Relaxed structures: P63mc InN(10-10) on Pbcn CaNb2O6(100)

3 cells of InN(10-10) on 2 of CaNb2O6(100), with [0001] along [010]; the film is strained by +0.2% and −2.0% in the plane and +0.9% along its normal. The learned potential PET-MAD placed the film on the substrate, for up to three pairs of terminations. DFT then relaxed up to 6 Å on each side of the interface, with the rest of the substrate held and the rest of the film rigid, and the same atoms of each slab alone.

The interface (12 Ca, 48 In, 48 N, 24 Nb and 72 O atoms), relaxed in r2SCAN+rVV10:
204
Lattice="0 5.7365 0 -10.4126 0 0 0 0 60.48" pbc="T T F"
Ca -6.434 4.185 7.213
Ca -1.227 4.185 7.213
O -7.246 2.338 7.999
O -2.04 2.338 7.999
O -9.829 3.453 8.136
O -4.623 3.453 8.136
O -5.349 0.3 8.204
O -0.143 0.3 8.204
O -7.862 5.35 8.301
O -2.656 5.35 8.301
Nb -6.765 1.117 9.191
Nb -1.559 1.117 9.191
Nb -9.363 4.713 9.303
Nb -4.157 4.713 9.303
O -8.476 0.835 10.385
O -3.269 0.835 10.385
O -5.86 4.96 10.435
O -0.654 4.96 10.435
O -5.861 2.091 10.611
O -0.654 2.091 10.611
O -8.458 3.67 10.658
O -3.252 3.67 10.658
Nb -9.375 1.801 11.802
Nb -4.169 1.801 11.802
Nb -6.767 3.944 11.805
Nb -1.561 3.944 11.805
O -7.869 2.479 12.793
O -2.663 2.479 12.793
O -5.266 3.258 12.793
O -0.059 3.258 12.793
O -9.922 0.541 12.945
O -4.716 0.541 12.945
O -7.319 5.195 12.945
O -2.113 5.195 12.945
Ca -6.508 1.287 14.274
Ca -1.302 1.287 14.274
Ca -9.111 4.449 14.274
Ca -3.905 4.449 14.274
O -8.3 0.541 15.603
O -3.093 0.541 15.603
O -5.697 5.195 15.603
O -0.49 5.195 15.603
O -10.353 2.479 15.755
O -5.147 2.479 15.755
O -7.75 3.258 15.755
O -2.544 3.258 15.755
Nb -8.851 1.794 16.746
Nb -3.644 1.794 16.746
Nb -6.248 3.942 16.746
Nb -1.041 3.942 16.746
O -7.163 2.077 17.911
O -1.956 2.077 17.911
O -9.766 3.659 17.911
O -4.56 3.659 17.911
O -9.766 0.791 18.128
O -4.56 0.791 18.128
O -7.163 4.945 18.128
O -1.956 4.945 18.128
Nb -6.248 1.074 19.292
Nb -1.041 1.074 19.292
Nb -8.851 4.662 19.292
Nb -3.644 4.662 19.292
O -7.75 0.39 20.284
O -2.544 0.39 20.284
O -10.353 5.347 20.284
O -5.147 5.347 20.284
O -5.697 2.327 20.436
O -0.49 2.327 20.436
O -8.3 3.41 20.436
O -3.093 3.41 20.436
Ca -9.111 1.581 21.765
Ca -3.905 1.581 21.765
Ca -6.508 4.156 21.765
Ca -1.302 4.156 21.765
O -7.319 2.327 23.093
O -2.113 2.327 23.093
O -9.922 3.41 23.093
O -4.716 3.41 23.093
O -5.266 0.39 23.246
O -0.059 0.39 23.246
O -7.869 5.347 23.246
O -2.663 5.347 23.246
Nb -6.777 1.064 24.244
Nb -1.557 1.058 24.235
Nb -9.365 4.646 24.233
Nb -4.171 4.657 24.233
O -5.855 4.918 25.35
O -0.653 4.911 25.301
O -8.486 0.745 25.474
O -3.279 0.771 25.486
O -8.456 3.569 25.566
O -3.28 3.609 25.611
O -5.837 1.979 25.655
O -0.64 1.962 25.671
Nb -6.802 3.913 26.712
Nb -1.5 3.891 26.704
Nb -9.343 1.742 26.914
Nb -4.124 1.838 26.86
O -5.224 3.35 27.625
O -10.308 3.363 27.566
O -7.852 2.49 27.798
O -2.633 2.588 27.796
O -7.314 5.238 27.77
O -1.928 5.234 27.771
O -9.926 0.79 28.404
O -4.512 0.867 28.407
Ca -3.788 4.522 28.705
Ca -9.031 4.434 28.978
In -0.364 1.493 30.397
In -3.916 1.529 30.517
N -0.279 3.593 30.593
In -7.359 1.577 30.694
N -7.441 3.646 30.675
N -3.879 3.588 30.746
N -2.122 0.707 31.4
N -9.102 0.668 31.547
In -2.045 4.259 31.55
N -5.617 0.724 31.557
In -5.66 4.296 31.614
In -9.11 4.242 31.865
In -2.131 1.407 33.526
In -9.092 1.38 33.645
In -5.59 1.422 33.636
N -2.119 3.566 33.618
N -5.607 3.575 33.667
N -9.08 3.519 33.831
N -7.333 0.696 34.68
N -3.84 0.7 34.658
N -0.433 0.691 34.665
In -7.306 4.274 34.731
In -3.852 4.261 34.672
In -0.446 4.266 34.728
In -7.339 1.386 36.732
In -3.868 1.386 36.732
In -0.397 1.386 36.732
N -7.339 3.549 36.726
N -3.868 3.549 36.726
N -0.397 3.549 36.726
N -9.074 0.68 37.79
N -5.603 0.68 37.79
N -2.132 0.68 37.79
In -9.074 4.254 37.783
In -5.603 4.254 37.783
In -2.132 4.254 37.783
In -9.074 1.386 39.827
In -5.603 1.386 39.827
In -2.132 1.386 39.827
N -9.074 3.549 39.82
N -5.603 3.549 39.82
N -2.132 3.549 39.82
N -7.339 0.68 40.884
N -3.868 0.68 40.884
N -0.397 0.68 40.884
In -7.339 4.254 40.877
In -3.868 4.254 40.877
In -0.397 4.254 40.877
In -7.339 1.386 42.921
In -3.868 1.386 42.921
In -0.397 1.386 42.921
N -7.339 3.549 42.914
N -3.868 3.549 42.914
N -0.397 3.549 42.914
N -9.074 0.68 43.978
N -5.603 0.68 43.978
N -2.132 0.68 43.978
In -9.074 4.254 43.972
In -5.603 4.254 43.972
In -2.132 4.254 43.972
In -9.074 1.386 46.015
In -5.603 1.386 46.015
In -2.132 1.386 46.015
N -9.074 3.549 46.009
N -5.603 3.549 46.009
N -2.132 3.549 46.009
N -7.339 0.68 47.073
N -3.868 0.68 47.073
N -0.397 0.68 47.073
In -7.339 4.254 47.066
In -3.868 4.254 47.066
In -0.397 4.254 47.066
In -7.339 1.37 49.121
In -3.868 1.37 49.121
In -0.397 1.37 49.121
N -7.34 3.538 49.101
N -3.869 3.538 49.101
N -0.398 3.538 49.101
In -9.075 4.275 50.097
In -5.604 4.275 50.097
In -2.133 4.275 50.097
N -9.075 0.69 50.178
N -5.604 0.69 50.178
N -2.133 0.69 50.178
N -9.076 3.534 52.189
N -5.605 3.534 52.189
N -2.134 3.534 52.189
In -9.074 1.384 52.286
In -5.603 1.384 52.286
In -2.132 1.384 52.286
In -7.34 4.453 52.95
In -3.869 4.453 52.95
In -0.398 4.453 52.95
N -7.34 0.721 53.266
N -3.869 0.721 53.266
N -0.398 0.721 53.266

The strained slab of P63mc InN(10-10) alone (48 In and 48 N atoms), relaxed in r2SCAN+rVV10:
96
Lattice="0 5.7365 0 -10.4126 0 0 0 0 35.84" pbc="T T F"
N -7.334 3.585 6.551
N -3.863 3.585 6.551
N -0.393 3.585 6.551
In -7.335 1.572 6.843
In -3.864 1.571 6.843
In -0.394 1.572 6.843
In -9.07 4.247 7.531
In -5.599 4.247 7.531
In -2.128 4.247 7.531
N -9.071 0.66 7.632
N -5.6 0.66 7.632
N -2.129 0.66 7.632
N -9.071 3.555 9.644
N -5.6 3.555 9.644
N -2.129 3.555 9.644
In -9.071 1.403 9.71
In -5.601 1.403 9.71
In -2.13 1.403 9.71
N -7.336 0.669 10.718
N -3.865 0.669 10.719
N -0.394 0.669 10.718
In -7.336 4.238 10.694
In -3.865 4.238 10.694
In -0.394 4.238 10.694
N -7.338 3.548 12.745
N -3.867 3.548 12.745
N -0.396 3.548 12.745
In -7.338 1.384 12.751
In -3.867 1.384 12.751
In -0.396 1.384 12.751
N -9.073 0.679 13.809
N -5.602 0.679 13.809
N -2.132 0.679 13.809
In -9.073 4.252 13.802
In -5.602 4.252 13.802
In -2.132 4.252 13.802
In -9.073 1.384 15.846
In -5.602 1.384 15.846
In -2.131 1.384 15.846
N -9.073 3.548 15.839
N -5.602 3.548 15.839
N -2.132 3.548 15.839
N -7.338 0.679 16.903
N -3.867 0.679 16.903
N -0.396 0.679 16.903
In -7.338 4.252 16.896
In -3.867 4.252 16.896
In -0.396 4.252 16.896
In -7.338 1.384 18.94
In -3.867 1.384 18.94
In -0.396 1.384 18.94
N -7.338 3.548 18.933
N -3.867 3.548 18.933
N -0.396 3.548 18.933
N -9.073 0.679 19.997
N -5.602 0.679 19.997
N -2.132 0.679 19.997
In -9.073 4.252 19.991
In -5.602 4.252 19.991
In -2.132 4.252 19.991
In -9.073 1.384 22.034
In -5.602 1.384 22.034
In -2.131 1.384 22.034
N -9.073 3.548 22.028
N -5.602 3.548 22.028
N -2.132 3.548 22.028
N -7.338 0.679 23.091
N -3.867 0.679 23.091
N -0.396 0.679 23.091
In -7.338 4.252 23.085
In -3.867 4.252 23.085
In -0.396 4.252 23.085
In -7.338 1.369 25.14
In -3.867 1.369 25.14
In -0.397 1.369 25.14
N -7.339 3.537 25.12
N -3.868 3.537 25.12
N -0.397 3.537 25.12
In -9.074 4.273 26.116
In -5.603 4.273 26.116
In -2.132 4.273 26.116
N -9.074 0.688 26.197
N -5.603 0.688 26.197
N -2.132 0.688 26.197
N -9.075 3.533 28.208
N -5.604 3.533 28.208
N -2.133 3.533 28.208
In -9.073 1.382 28.305
In -5.602 1.382 28.305
In -2.132 1.382 28.305
In -7.339 4.451 28.969
In -3.868 4.451 28.969
In -0.398 4.451 28.969
N -7.339 0.719 29.285
N -3.868 0.719 29.285
N -0.397 0.719 29.285
